Relaxed structures from a DFT study of these cases:
- an O vacancy near the interface of amorphous SiO2 on amorphous InGaZnO4
- an O vacancy with added 2 F near the interface of amorphous SiO2 on amorphous InGaZnO4

They can include metastable forms and reference structures, such as a clean host or a free molecule. Learned potentials proposed many of the starting structures, and made any amorphous part.

A periodic cell (F2Ga20In20O149Si35Zn20, charge +3, net moment 1 μB), relaxed in r2SCAN:
246
Lattice="11 0 0 0 11 0 0 0 26.3236" pbc="T T T"
O 6.968 4.538 0.062
Si 9.325 10.069 0.082
O 4.767 10.266 0.118
O 7.641 9.97 0.175
O 9.788 0.548 0.421
O 6.782 1.888 0.463
O 1.569 7.492 0.545
Zn 8.882 2.155 0.595
O 4.712 3.756 0.58
Zn 0.473 5.809 0.599
Ga 6.306 0.153 0.74
O 2.24 2.514 0.768
O 2.107 10.418 0.836
In 5.445 5.804 0.902
O 9.555 6.045 0.97
O 6.651 7.499 1.143
O 10.017 9.069 1.188
In 8.633 7.592 1.878
Ga 0.955 8.756 1.887
Zn 3.061 3.891 1.982
In 1.933 1.012 2.21
O 9.104 3.193 2.203
O 1.093 4.742 2.206
O 6.079 10.796 2.515
O 4.344 5.423 2.678
Zn 4.633 9.392 2.655
O 2.769 8.473 2.845
Ga 10.745 3.615 2.882
O 0.003 7.5 3.081
O 6.042 2.861 3.198
O 0.763 10.252 3.17
O 3.536 10.945 3.346
O 0.498 2.021 3.368
Zn 7.885 2.472 3.466
O 3.187 2.559 3.474
Zn 3.707 6.998 3.732
O 8.188 8.554 3.68
Ga 5.581 4.533 3.792
O 7.045 5.65 3.934
Zn 0.841 5.927 3.874
Zn 7.417 10.287 3.872
In 5.053 1.225 4.011
Ga 2.284 9.842 4.16
O 8.568 0.831 4.266
O 5.187 8.237 4.282
O 10.399 4.528 4.517
In 10.672 0.612 4.678
In 9.995 8.196 4.771
O 2.443 6.164 4.939
Zn 6.876 7.419 4.881
Ga 2.582 2.223 5.186
O 6.179 10.887 5.297
O 1.777 0.574 5.438
In 8.443 4.934 5.366
O 4.798 4.608 5.463
O 7.312 3.163 5.62
O 2.714 9.025 5.725
O 10.584 9.849 5.789
O 4.288 1.902 5.947
O 8.612 6.966 5.852
Zn 5.024 9.319 5.976
O 0.206 7.021 6.101
O 1.895 3.566 6.308
Zn 10.894 3.663 6.34
Ga 3.182 4.996 6.283
In 7.935 1.243 6.379
O 10.124 1.859 6.351
Ga 1.923 7.525 6.478
Ga 5.654 3.51 6.734
O 6.251 7.96 6.936
O 9.459 4.779 7.292
In 2.032 10.498 7.271
O 3.063 6.42 7.433
Ga 10.014 6.634 7.5
O 8.176 10.534 7.538
O 6.162 1.846 7.649
Zn 10.046 9.83 7.649
O 4.302 10.156 7.587
Ga 4.54 0.979 7.677
O 6.574 4.892 7.734
O 4.02 3.92 7.91
Ga 7.533 8.849 7.929
O 1.573 8.644 8.178
O 2.781 1.26 8.276
Zn 5.628 6.599 8.304
O 9.23 8.126 8.295
Zn 10.372 1.671 8.364
Ga 2.411 3.056 8.441
O 0.329 0.004 8.496
O 8.506 2.231 8.517
Ga 7.972 4.031 8.627
O 0.57 3.249 8.759
O 0.388 6.164 8.759
Ga 6.859 1.469 9.425
In 2.291 6.981 9.372
O 4.376 7.635 9.457
Ga 10.791 4.693 9.634
O 6.867 9.077 9.649
O 5.076 0.707 9.732
Zn 4.856 4.141 9.811
In 4.792 9.612 9.783
O 8.959 4.946 9.902
Zn 0.904 9.633 9.97
O 6.614 3.257 10.05
O 3.145 3.073 10.254
O 6.25 6.047 10.448
O 3.429 5.599 10.578
O 2.83 10.107 10.707
O 10.28 10.319 10.822
O 7.649 0.681 10.931
In 3.091 1.125 10.873
In 8.369 9.531 10.997
O 1.367 8.012 11.075
Ga 7.94 5.888 11.16
O 0.478 4.959 11.34
Ga 4.752 6.766 11.261
O 9.688 2.492 11.423
Zn 2.338 4.287 11.528
O 8.936 7.353 11.665
Ga 10.525 0.874 11.818
O 1.216 1.595 11.863
In 7.658 2.614 11.923
O 4.782 8.53 11.984
In 0.156 6.917 12.373
O 7.74 4.669 12.541
Zn 10.417 3.892 12.583
In 2.698 8.935 12.696
O 5.707 2.699 12.833
O 7.571 9.469 12.937
O 3.576 1.178 12.967
O 4.533 5.793 13.043
O 9.885 0.041 13.398
O 2.163 6.869 13.401
O 2.467 4.162 13.46
Ga 5.759 9.135 13.528
Zn 8.526 7.867 13.62
O 1.353 10.201 13.645
O 5.886 0.135 13.658
Si 4.997 1.478 13.681
O 10.231 5.529 13.662
O 10.41 8.399 13.7
In 6.053 4.535 13.765
Zn 7.882 0.161 13.936
In 1.797 1.999 13.876
Si 3.097 5.628 13.906
O 10.756 2.7 14.043
O 8.15 2.095 14.058
Si 10.846 9.904 14.125
O 6.621 7.615 14.363
O 4.085 9.093 14.451
Si 9.424 2.563 14.982
O 4.693 2.142 15.121
Si 9.794 5.471 15.228
O 8.669 6.655 15.45
O 9.108 4.048 15.549
O 3.497 5.616 15.474
O 6.41 5.222 15.581
Si 7.015 6.695 15.667
O 10.449 10.061 15.701
O 1.71 1.746 15.836
Si 4.017 9.524 16.038
O 0.088 5.72 16.133
O 9.679 1.546 16.195
O 5.389 10.374 16.243
O 2.641 10.295 16.323
O 7.917 10.67 16.316
Si 9.51 10.997 16.624
Si 4.807 2.219 16.766
Si 2.286 0.762 16.951
Si 3.649 5.09 17.023
O 6.287 1.648 17.131
O 4.497 3.737 17.097
O 6.631 7.4 17.051
O 4.152 8.319 17.078
Si 6.532 0.044 17.161
O 3.716 1.294 17.488
O 2.142 4.887 17.581
Si 0.663 5.542 17.629
Si 5.246 7.466 17.914
O 4.501 6.047 18.007
O 1.281 0.658 18.201
O 9.826 10.789 18.177
O 0.745 7.032 18.256
O 10.664 4.623 18.503
O 6.546 10.497 18.67
Si 10.903 0.671 19.033
O 10.228 2.124 19.192
O 5.72 8.1 19.328
F 4.718 2.417 19.726
Si 10.502 3.602 19.746
Si 1.257 7.427 19.725
O 2.71 8.14 19.664
F 6.434 4.016 19.892
Si 5.906 9.633 19.886
O 4.397 10.048 20.32
O 3.347 4.235 20.375
O 0.159 0.061 20.491
O 0.234 8.437 20.457
O 0.891 3.523 20.591
Si 4.996 3.765 20.558
O 1.406 6.082 20.604
O 9.312 4.107 20.734
O 4.923 5.527 20.85
Si 3.37 8.952 20.909
Si 1.92 4.644 21.076
O 6.774 9.79 21.23
Si 0.605 9.762 21.326
O 2.187 9.733 21.676
O 4.067 7.849 21.904
O 5.164 3.223 22.088
Si 4.943 6.522 22.157
Si 8.951 3.937 22.294
O 6.508 6.859 22.309
O 7.724 2.943 22.58
O 2.071 4.7 22.672
O 10.84 9.764 22.729
O 6.1 0.859 22.846
O 8.884 8.013 22.835
Si 6.769 10.384 22.76
Si 6.234 2.457 23.006
O 10.302 3.441 23.034
O 8.589 5.373 23.054
O 8.348 10.593 23.118
Si 7.851 6.838 23.184
Si 9.435 9.443 23.402
O 4.419 5.679 23.454
O 6.087 9.364 23.803
Si 2.981 5.067 23.939
O 5.907 2.881 24.549
Si 10.653 3.426 24.609
O 3.036 3.697 24.82
O 2.34 6.319 24.77
O 7.519 6.888 24.788
O 0.808 2.341 24.89
O 9.698 9.378 24.996
O 2.848 9.077 25.095
O 3.053 0.914 25.176
O 10.946 4.929 25.206
O 9.209 3.163 25.35
Si 2.325 2.368 25.467
In 8.734 5.28 25.579
In 6.183 8.457 25.605
Si 2.762 7.564 25.721
Si 3.172 10.456 25.922
Si 6.029 3.211 26.118
O 4.318 7.273 26.195

A periodic cell (F2Ga20In20O149Si35Zn20, charge +3, net moment 1 μB), relaxed in r2SCAN:
246
Lattice="11 0 0 0 11 0 0 0 26.3236" pbc="T T T"
Si 9.318 10.135 0.119
O 4.753 10.297 0.109
O 7.634 9.993 0.194
O 6.764 1.923 0.396
O 4.699 3.764 0.55
O 1.536 7.527 0.509
O 9.749 0.59 0.58
Zn 8.85 2.209 0.612
Ga 6.295 0.194 0.727
Zn 0.436 5.857 0.656
O 2.227 2.553 0.787
In 5.374 5.825 0.838
O 2.096 10.457 0.829
O 9.508 6.072 1.028
O 6.54 7.55 1.15
O 9.996 9.063 1.169
In 8.531 7.644 1.83
Ga 0.946 8.774 1.873
Zn 3.036 3.914 2.001
In 1.928 1.034 2.215
O 9.075 3.249 2.221
O 1.072 4.76 2.226
O 6.076 10.829 2.502
Zn 4.647 9.398 2.635
O 4.325 5.43 2.654
O 2.786 8.484 2.819
Ga 10.724 3.631 2.897
O 0.052 7.524 3.092
O 6.032 2.871 3.188
O 0.765 10.266 3.159
O 0.488 2.041 3.376
O 3.537 10.95 3.351
Zn 7.875 2.494 3.487
O 3.175 2.567 3.482
Zn 3.699 7.006 3.721
O 8.163 8.572 3.666
Ga 5.566 4.546 3.771
O 7.024 5.665 3.942
Zn 0.835 5.932 3.887
Zn 7.424 10.321 3.851
In 5.048 1.235 4.012
Ga 2.287 9.832 4.141
O 8.579 0.85 4.263
O 5.182 8.237 4.278
O 10.388 4.537 4.539
In 10.671 0.614 4.669
In 9.983 8.194 4.743
O 2.443 6.168 4.941
Zn 6.863 7.435 4.89
Ga 2.571 2.219 5.192
O 6.199 10.913 5.296
O 1.761 0.575 5.446
O 4.789 4.598 5.449
In 8.423 4.943 5.372
O 7.31 3.158 5.614
O 2.663 9.017 5.718
O 8.586 6.984 5.821
O 10.538 9.852 5.773
O 4.275 1.895 5.952
Zn 5.05 9.341 5.967
O 0.178 7.022 6.105
O 1.888 3.565 6.317
Ga 3.184 4.993 6.284
In 7.91 1.224 6.367
O 10.121 1.855 6.359
Zn 10.882 3.67 6.35
Ga 1.905 7.507 6.462
Ga 5.648 3.505 6.728
O 6.258 7.954 6.939
O 9.444 4.797 7.296
In 2.033 10.482 7.266
O 3.014 6.405 7.438
Ga 10.028 6.631 7.529
O 6.154 1.837 7.645
Zn 10.033 9.831 7.633
O 4.278 10.145 7.575
O 8.163 10.544 7.57
Ga 4.53 0.967 7.681
O 6.58 4.895 7.712
O 4.02 3.918 7.901
Ga 7.533 8.847 7.935
O 1.548 8.644 8.201
O 2.762 1.252 8.274
Zn 5.67 6.591 8.348
O 9.232 8.127 8.287
Zn 10.354 1.677 8.361
Ga 2.4 3.055 8.419
O 0.306 0.007 8.498
O 8.503 2.234 8.504
Ga 7.964 4.032 8.625
O 0.557 3.251 8.751
O 0.377 6.155 8.788
Ga 6.855 1.438 9.421
In 2.295 6.962 9.381
O 4.374 7.607 9.454
O 5.064 0.682 9.714
Ga 10.776 4.676 9.663
O 6.858 9.05 9.651
Zn 4.851 4.115 9.813
In 4.78 9.582 9.771
O 8.943 4.922 9.931
O 6.618 3.247 10.009
Zn 0.9 9.59 9.962
O 3.138 3.053 10.231
O 6.255 6.04 10.439
O 3.442 5.576 10.578
O 2.82 10.074 10.686
In 3.065 1.096 10.822
O 10.294 10.294 10.808
O 7.665 0.671 10.915
In 8.351 9.544 11.002
O 1.373 7.988 11.099
Ga 7.921 5.864 11.205
O 0.502 4.966 11.342
Ga 4.761 6.711 11.305
O 9.761 2.519 11.388
Zn 2.346 4.264 11.51
O 8.928 7.33 11.681
Ga 10.529 0.873 11.784
In 7.75 2.636 11.849
O 1.228 1.568 11.851
O 4.769 8.485 11.995
In 0.165 6.889 12.4
O 5.688 2.594 12.515
Zn 10.512 3.867 12.612
O 7.668 4.641 12.577
In 2.689 8.905 12.707
O 3.565 1.073 12.937
O 7.558 9.453 12.939
O 4.555 5.683 13.06
O 9.868 0.025 13.351
O 2.431 4.107 13.43
O 2.192 6.806 13.43
Si 5.024 1.437 13.497
Ga 5.741 9.094 13.54
Zn 8.513 7.848 13.621
O 1.339 10.196 13.645
O 5.871 0.095 13.679
O 10.239 5.511 13.684
O 10.405 8.386 13.698
Zn 7.869 0.164 13.917
In 1.811 1.964 13.859
In 6.024 4.354 13.87
Si 3.113 5.54 13.915
O 8.151 2.11 14.008
O 10.785 2.659 14.075
Si 10.826 9.897 14.104
O 6.603 7.601 14.363
O 4.047 9.044 14.449
O 5.033 2.574 14.682
Si 9.416 2.567 14.959
Si 9.786 5.478 15.247
O 8.65 6.657 15.445
O 9.108 4.045 15.544
O 3.527 5.426 15.48
O 6.409 5.21 15.617
Si 6.993 6.683 15.67
O 10.409 10.072 15.675
O 2.079 1.835 15.81
Si 3.966 9.475 16.036
O 9.647 1.548 16.175
O 0.053 5.755 16.181
O 5.342 10.315 16.212
O 7.863 10.69 16.218
O 2.605 10.278 16.319
Si 9.451 0.001 16.585
Si 2.309 0.753 16.958
O 6.59 7.407 17.042
Si 3.638 4.963 17.054
O 4.091 8.273 17.085
Si 6.487 10.989 17.106
O 6.184 1.58 17.165
O 4.395 3.55 17.248
O 2.114 4.854 17.584
Si 0.663 5.562 17.665
O 3.651 1.088 17.787
Si 4.835 2.154 17.882
Si 5.206 7.426 17.912
O 1.09 0.73 18.004
O 4.5 5.98 17.98
O 9.687 10.81 18.152
O 0.816 7.049 18.296
O 10.659 4.644 18.539
O 6.564 10.418 18.608
Si 10.8 0.692 18.967
O 10.146 2.143 19.226
O 5.686 8.071 19.325
F 5.155 2.114 19.435
F 6.072 4.285 19.636
Si 10.489 3.617 19.777
Si 1.355 7.379 19.78
O 2.789 8.129 19.775
Si 5.917 9.605 19.859
O 3.372 3.928 20.231
O 4.431 10.092 20.294
O 0.143 10.995 20.36
O 1.545 5.968 20.525
O 0.865 3.477 20.617
O 0.327 8.353 20.567
Si 4.893 4.266 20.685
O 9.307 4.176 20.759
Si 2.043 4.507 20.976
O 4.757 5.834 21.027
Si 3.403 9.046 20.973
O 6.786 9.79 21.208
Si 0.623 9.781 21.295
O 2.2 9.882 21.639
O 5.263 3.37 21.971
O 4.101 8.095 22.11
Si 8.981 4.04 22.328
Si 4.948 6.733 22.32
O 6.524 7.035 22.468
O 7.763 3.037 22.616
O 2.281 4.651 22.573
O 6.113 0.956 22.69
O 10.858 9.884 22.695
Si 6.781 10.471 22.707
Si 6.256 2.542 22.934
O 8.942 8.117 22.892
O 10.333 3.55 23.066
O 8.601 5.474 23.09
O 8.36 10.698 23.053
Si 7.902 6.957 23.262
Si 9.464 9.579 23.396
O 4.465 5.811 23.599
O 6.112 9.54 23.839
Si 3 5.132 23.919
O 5.849 2.905 24.478
Si 10.654 3.476 24.646
O 2.263 6.398 24.666
O 0.801 2.381 24.912
O 2.996 3.789 24.856
O 7.607 7.014 24.875
O 9.738 9.592 24.987
O 2.813 9.138 25.071
O 3.056 0.978 25.189
O 10.935 4.968 25.271
O 9.2 3.189 25.355
Si 2.321 2.431 25.484
In 8.735 5.314 25.608
In 6.14 8.52 25.59
Si 2.707 7.608 25.659
Si 3.156 10.505 25.912
Si 6 3.239 26.049
O 4.26 7.307 26.141
O 6.919 4.587 26.294

A periodic cell (F2Ga20In20O149Si35Zn20, charge +4), relaxed in r2SCAN:
246
Lattice="11 0 0 0 11 0 0 0 26.3236" pbc="T T T"
O 6.957 4.538 0.072
Si 9.321 10.065 0.082
O 4.775 10.268 0.089
O 7.635 9.968 0.168
O 9.785 0.544 0.415
O 6.776 1.887 0.465
Zn 8.879 2.149 0.594
O 4.701 3.754 0.577
Zn 0.47 5.811 0.6
O 1.565 7.497 0.556
Ga 6.302 0.151 0.739
O 2.231 2.511 0.768
O 2.12 10.414 0.842
In 5.435 5.805 0.908
O 9.554 6.043 0.987
O 6.649 7.495 1.144
O 10.008 9.068 1.195
In 8.625 7.592 1.885
Ga 0.947 8.758 1.891
Zn 3.054 3.887 1.983
In 1.936 1.009 2.211
O 9.102 3.189 2.201
O 1.091 4.738 2.203
O 6.075 10.786 2.514
O 4.337 5.418 2.681
Zn 4.635 9.384 2.674
Ga 10.743 3.61 2.879
O 2.774 8.47 2.855
O 0.005 7.5 3.087
O 6.04 2.859 3.194
O 0.764 10.251 3.169
O 0.499 2.019 3.37
O 3.538 10.94 3.357
Zn 7.883 2.475 3.471
O 3.185 2.553 3.475
Zn 3.704 6.99 3.74
O 8.179 8.559 3.688
Ga 5.578 4.53 3.793
O 7.04 5.649 3.937
Zn 0.838 5.92 3.868
Zn 7.421 10.294 3.87
In 5.053 1.226 4.013
Ga 2.281 9.84 4.166
O 8.571 0.831 4.269
O 5.186 8.223 4.289
O 10.398 4.522 4.516
In 10.675 0.609 4.677
In 9.993 8.191 4.774
O 2.434 6.159 4.944
Zn 6.872 7.416 4.897
Ga 2.583 2.219 5.19
O 6.19 10.893 5.297
O 1.776 0.57 5.443
In 8.44 4.927 5.365
O 4.795 4.603 5.463
O 7.311 3.153 5.614
O 2.699 9.019 5.731
O 8.603 6.962 5.839
O 10.585 9.847 5.785
O 4.289 1.898 5.952
Zn 5.034 9.317 5.977
O 0.195 7.02 6.111
O 1.893 3.56 6.313
Zn 10.894 3.664 6.337
Ga 3.183 4.99 6.289
In 7.926 1.234 6.382
O 10.124 1.853 6.356
Ga 1.919 7.513 6.467
Ga 5.653 3.503 6.734
O 6.26 7.953 6.939
O 9.459 4.777 7.286
In 2.041 10.491 7.274
O 3.056 6.419 7.432
Ga 10.023 6.621 7.519
O 8.184 10.528 7.54
Zn 10.052 9.82 7.64
O 4.303 10.151 7.583
Ga 4.54 0.976 7.685
O 6.165 1.84 7.655
O 6.577 4.886 7.729
O 4.019 3.918 7.909
Ga 7.539 8.844 7.932
O 1.565 8.647 8.195
O 2.777 1.255 8.28
Zn 5.644 6.592 8.314
O 9.237 8.12 8.292
Zn 10.368 1.668 8.361
Ga 2.409 3.052 8.44
O 0.322 0 8.501
O 8.511 2.229 8.514
Ga 7.97 4.026 8.631
O 0.568 3.238 8.764
O 0.396 6.148 8.766
Ga 6.859 1.456 9.436
In 2.294 6.973 9.37
O 4.38 7.626 9.455
Ga 10.793 4.679 9.647
O 6.871 9.071 9.649
O 5.071 0.7 9.728
Zn 4.862 4.136 9.808
In 4.794 9.604 9.784
O 8.962 4.951 9.896
O 6.621 3.253 10.046
Zn 0.907 9.625 9.961
O 3.151 3.073 10.252
O 6.256 6.045 10.444
O 3.433 5.598 10.58
O 2.828 10.103 10.705
O 10.303 10.318 10.83
O 7.657 0.679 10.933
In 3.101 1.123 10.869
In 8.37 9.558 10.992
O 1.367 8.014 11.07
Ga 7.947 5.893 11.158
O 0.491 4.965 11.344
Ga 4.76 6.763 11.264
O 9.713 2.515 11.418
Zn 2.345 4.284 11.527
O 8.938 7.361 11.668
Ga 10.538 0.891 11.807
O 1.232 1.603 11.864
In 7.68 2.615 11.91
O 4.79 8.533 11.979
In 0.158 6.92 12.37
O 7.748 4.669 12.537
Zn 10.438 3.891 12.593
In 2.703 8.94 12.694
O 5.725 2.692 12.825
O 7.583 9.469 12.943
O 3.59 1.167 12.963
O 4.542 5.796 13.042
O 9.884 0.042 13.378
O 2.17 6.872 13.391
O 2.478 4.164 13.459
Ga 5.761 9.136 13.527
Zn 8.531 7.869 13.623
O 1.353 10.209 13.639
O 5.901 0.131 13.659
Si 5.011 1.477 13.673
O 10.241 5.528 13.659
O 10.413 8.402 13.697
In 6.061 4.53 13.757
Zn 7.891 0.173 13.91
In 1.815 2.001 13.876
Si 3.104 5.633 13.903
O 8.164 2.095 14.057
O 10.772 2.697 14.055
Si 10.847 9.909 14.118
O 6.628 7.616 14.354
O 4.089 9.092 14.448
Si 9.436 2.564 14.988
O 4.7 2.143 15.112
Si 9.801 5.472 15.225
O 8.673 6.657 15.437
O 9.114 4.051 15.548
O 3.498 5.626 15.472
O 6.411 5.224 15.573
Si 7.019 6.695 15.662
O 10.448 10.072 15.691
O 1.721 1.748 15.839
Si 4.022 9.521 16.036
O 0.095 5.726 16.127
O 9.682 1.549 16.204
O 5.39 10.374 16.24
O 2.643 10.29 16.318
O 7.919 10.671 16.317
Si 9.51 10.998 16.625
Si 4.811 2.221 16.756
Si 2.293 0.754 16.952
Si 3.655 5.095 17.018
O 6.637 7.402 17.044
O 6.289 1.651 17.129
O 4.494 3.737 17.089
O 4.157 8.316 17.077
Si 6.535 0.045 17.156
O 3.724 1.292 17.48
O 2.149 4.901 17.586
Si 0.669 5.554 17.623
Si 5.254 7.464 17.91
O 4.514 6.043 18.009
O 1.292 0.647 18.203
O 9.832 10.785 18.177
O 0.739 7.043 18.251
O 10.672 4.634 18.499
O 6.544 10.5 18.667
Si 10.909 0.669 19.028
O 10.248 2.13 19.171
O 5.724 8.098 19.326
F 4.632 2.452 19.726
Si 10.504 3.605 19.728
Si 1.243 7.451 19.718
O 2.702 8.148 19.659
F 6.411 3.992 19.894
Si 5.907 9.632 19.878
O 4.401 10.048 20.32
O 3.339 4.299 20.397
O 0.223 8.464 20.445
O 0.157 0.083 20.497
O 0.894 3.541 20.594
Si 4.978 3.772 20.576
O 1.381 6.111 20.616
O 9.314 4.093 20.723
O 4.946 5.527 20.875
Si 3.361 8.963 20.902
Si 1.897 4.68 21.095
O 6.779 9.791 21.223
Si 0.6 9.78 21.327
O 2.183 9.747 21.671
O 4.045 7.849 21.899
O 5.147 3.206 22.092
Si 4.927 6.537 22.173
Si 8.94 3.93 22.283
O 6.488 6.894 22.327
O 7.712 2.934 22.563
O 2.05 4.718 22.686
O 10.84 9.771 22.732
O 8.886 8.012 22.832
Si 6.774 10.38 22.751
O 6.092 0.848 22.858
Si 6.228 2.449 23.011
O 10.291 3.447 23.031
O 8.562 5.37 23.019
O 8.346 10.588 23.123
Si 7.855 6.838 23.184
Si 9.438 9.44 23.406
O 4.402 5.681 23.456
O 6.089 9.338 23.782
Si 2.967 5.069 23.956
O 5.908 2.885 24.549
Si 10.638 3.43 24.609
O 3.027 3.693 24.821
O 2.33 6.317 24.789
O 7.523 6.882 24.788
O 0.795 2.348 24.89
O 9.696 9.367 24.999
O 2.842 9.076 25.094
O 3.04 0.914 25.172
O 10.927 4.935 25.206
O 9.192 3.163 25.346
Si 2.312 2.365 25.468
In 8.726 5.278 25.601
In 6.181 8.456 25.612
Si 2.757 7.569 25.731
Si 3.171 10.457 25.917
Si 6.024 3.208 26.122
O 4.316 7.276 26.195

A periodic cell (F2Ga20In20O149Si35Zn20, charge +4), relaxed in r2SCAN:
246
Lattice="11 0 0 0 11 0 0 0 26.3236" pbc="T T T"
Si 9.303 10.138 0.123
O 4.745 10.289 0.121
O 7.621 9.993 0.188
O 6.76 1.925 0.393
O 4.697 3.767 0.548
O 1.536 7.528 0.512
O 9.729 0.591 0.595
Zn 8.84 2.216 0.634
Ga 6.289 0.198 0.726
Zn 0.439 5.859 0.656
O 2.236 2.555 0.788
In 5.375 5.825 0.837
O 2.083 10.449 0.831
O 9.508 6.069 1.025
O 6.538 7.55 1.157
O 9.987 9.064 1.167
In 8.529 7.636 1.834
Ga 0.947 8.786 1.864
Zn 3.035 3.918 2.008
In 1.929 1.038 2.213
O 9.063 3.256 2.24
O 1.073 4.764 2.225
O 6.081 10.83 2.503
Zn 4.651 9.402 2.62
O 4.331 5.431 2.656
O 2.801 8.488 2.817
Ga 10.723 3.639 2.9
O 0.061 7.531 3.088
O 6.033 2.877 3.184
O 0.77 10.264 3.166
O 3.541 10.957 3.338
O 0.474 2.038 3.356
Zn 7.877 2.512 3.527
O 3.171 2.57 3.489
Zn 3.71 7.009 3.718
O 8.172 8.576 3.666
Ga 5.576 4.554 3.772
Zn 7.429 10.32 3.849
O 7.035 5.672 3.95
Zn 0.844 5.94 3.886
In 5.052 1.239 4.007
Ga 2.299 9.837 4.138
O 8.578 0.848 4.275
O 5.191 8.241 4.271
O 10.398 4.55 4.541
In 10.684 0.617 4.667
In 9.998 8.204 4.742
O 2.454 6.176 4.939
Zn 6.873 7.441 4.896
Ga 2.592 2.224 5.207
O 6.202 10.902 5.286
O 1.772 0.581 5.445
O 4.8 4.595 5.45
In 8.431 4.957 5.389
O 7.336 3.156 5.592
O 2.684 9.028 5.715
O 8.603 6.997 5.828
O 10.512 9.87 5.779
O 4.296 1.895 5.956
Zn 5.042 9.333 5.958
O 0.196 7.038 6.104
O 10.147 1.872 6.35
O 1.911 3.573 6.328
Zn 10.907 3.69 6.341
Ga 3.198 5.001 6.281
In 7.943 1.231 6.376
Ga 1.924 7.52 6.464
Ga 5.662 3.505 6.729
O 6.26 7.952 6.928
O 9.475 4.806 7.303
In 2.055 10.498 7.273
O 3.039 6.413 7.435
Ga 10.042 6.651 7.527
O 6.189 1.837 7.629
Zn 10.032 9.856 7.647
O 4.298 10.142 7.567
O 8.145 10.557 7.607
Ga 4.565 0.963 7.691
O 6.619 4.904 7.679
O 4.06 3.935 7.919
Ga 7.535 8.839 7.933
O 1.576 8.648 8.194
O 2.8 1.265 8.289
Zn 10.414 1.687 8.347
Zn 5.643 6.566 8.31
O 9.242 8.143 8.291
Ga 2.444 3.07 8.442
O 0.338 0.008 8.495
O 8.559 2.233 8.478
Ga 7.989 4.03 8.618
O 0.6 3.262 8.773
O 0.383 6.171 8.793
Ga 6.909 1.403 9.393
In 2.297 6.977 9.379
O 4.395 7.58 9.451
O 5.114 0.656 9.693
Ga 10.779 4.689 9.655
O 6.87 9.002 9.658
Zn 4.922 4.109 9.847
In 4.8 9.558 9.775
O 8.947 4.923 9.94
O 6.689 3.222 9.958
Zn 0.919 9.608 9.955
O 3.2 3.066 10.255
O 6.202 5.933 10.459
O 3.385 5.609 10.603
O 2.843 10.077 10.679
In 3.124 1.099 10.839
O 10.317 10.277 10.826
O 7.736 0.64 10.882
In 8.388 9.495 10.981
O 1.361 8.003 11.1
Ga 7.887 5.814 11.23
Ga 4.747 6.679 11.343
O 9.769 2.501 11.412
O 0.486 4.954 11.35
Zn 2.335 4.257 11.502
O 8.88 7.304 11.693
Ga 10.556 0.853 11.799
O 1.25 1.575 11.849
In 7.74 2.618 11.842
O 4.771 8.472 11.99
O 5.711 2.497 12.396
In 0.173 6.886 12.406
Zn 10.505 3.856 12.618
O 7.642 4.605 12.61
In 2.687 8.916 12.695
O 3.577 1.032 12.943
O 7.565 9.451 12.932
O 4.551 5.652 13.069
O 9.852 0.021 13.362
O 2.408 4.116 13.428
O 2.191 6.813 13.423
Si 5.039 1.471 13.502
Ga 5.723 9.122 13.532
Zn 8.486 7.838 13.626
O 1.312 10.177 13.634
O 5.886 0.092 13.677
O 10.247 5.495 13.683
O 10.371 8.378 13.688
Zn 7.864 0.171 13.89
In 1.869 1.989 13.858
In 5.954 4.199 13.891
Si 3.107 5.543 13.917
O 8.15 2.101 14.023
O 10.787 2.647 14.068
Si 10.805 9.885 14.111
O 6.588 7.614 14.335
O 4.037 9.056 14.444
O 4.936 2.523 14.717
Si 9.422 2.554 14.967
Si 9.773 5.469 15.242
O 8.618 6.641 15.402
O 9.112 4.032 15.55
O 3.497 5.441 15.486
O 6.376 5.199 15.569
Si 6.958 6.665 15.634
O 10.395 10.05 15.683
O 1.938 1.846 15.836
Si 3.957 9.503 16.028
O 9.665 1.536 16.179
O 0.019 5.78 16.189
O 5.333 10.34 16.207
O 7.857 10.695 16.218
O 2.59 10.304 16.291
Si 9.444 10.991 16.59
Si 2.277 0.76 16.96
O 6.557 7.397 17.003
Si 6.483 0.01 17.101
Si 3.611 4.981 17.059
O 4.076 8.311 17.089
O 6.195 1.601 17.178
O 4.391 3.591 17.275
O 2.085 4.857 17.582
O 3.64 1.127 17.728
Si 0.638 5.573 17.67
Si 4.834 2.181 17.862
Si 5.188 7.442 17.898
O 1.095 0.708 18.045
O 4.457 6.012 17.982
O 9.682 10.807 18.159
O 0.804 7.056 18.303
O 10.634 4.656 18.544
O 6.558 10.429 18.601
Si 10.782 0.693 18.981
O 10.135 2.15 19.222
O 5.69 8.079 19.306
F 5.115 2.107 19.424
F 6.052 4.279 19.622
Si 10.472 3.625 19.78
Si 1.344 7.383 19.787
O 2.784 8.128 19.784
Si 5.912 9.611 19.844
O 3.355 3.937 20.233
O 4.426 10.093 20.287
O 0.123 0.007 20.382
O 1.531 5.976 20.537
O 0.848 3.485 20.619
O 0.321 8.366 20.57
Si 4.88 4.269 20.677
O 9.292 4.176 20.767
Si 2.028 4.511 20.981
O 4.756 5.84 21.02
Si 3.399 9.05 20.976
O 6.774 9.794 21.201
Si 0.619 9.789 21.302
O 2.198 9.891 21.641
O 5.254 3.375 21.965
O 4.104 8.102 22.111
Si 8.972 4.038 22.336
Si 4.945 6.733 22.316
O 6.52 7.038 22.47
O 7.753 3.037 22.628
O 2.266 4.649 22.579
O 6.103 0.959 22.682
O 10.855 9.888 22.704
Si 6.772 10.479 22.695
Si 6.242 2.546 22.93
O 8.94 8.114 22.894
O 8.352 10.695 23.049
O 10.322 3.543 23.073
O 8.596 5.471 23.107
Si 7.897 6.958 23.266
Si 9.459 9.575 23.398
O 4.458 5.813 23.595
O 6.114 9.545 23.836
Si 2.998 5.128 23.919
O 5.835 2.902 24.475
Si 10.656 3.471 24.649
O 2.261 6.387 24.677
O 0.805 2.381 24.916
O 3.003 3.783 24.854
O 7.601 7.022 24.879
O 9.725 9.604 24.989
O 2.811 9.134 25.072
O 3.055 0.972 25.196
O 10.932 4.969 25.269
O 9.21 3.19 25.379
Si 2.326 2.429 25.485
In 8.73 5.317 25.601
In 6.133 8.518 25.596
Si 2.707 7.605 25.661
Si 3.148 10.498 25.916
Si 5.996 3.239 26.043
O 4.262 7.306 26.14
O 6.916 4.586 26.288
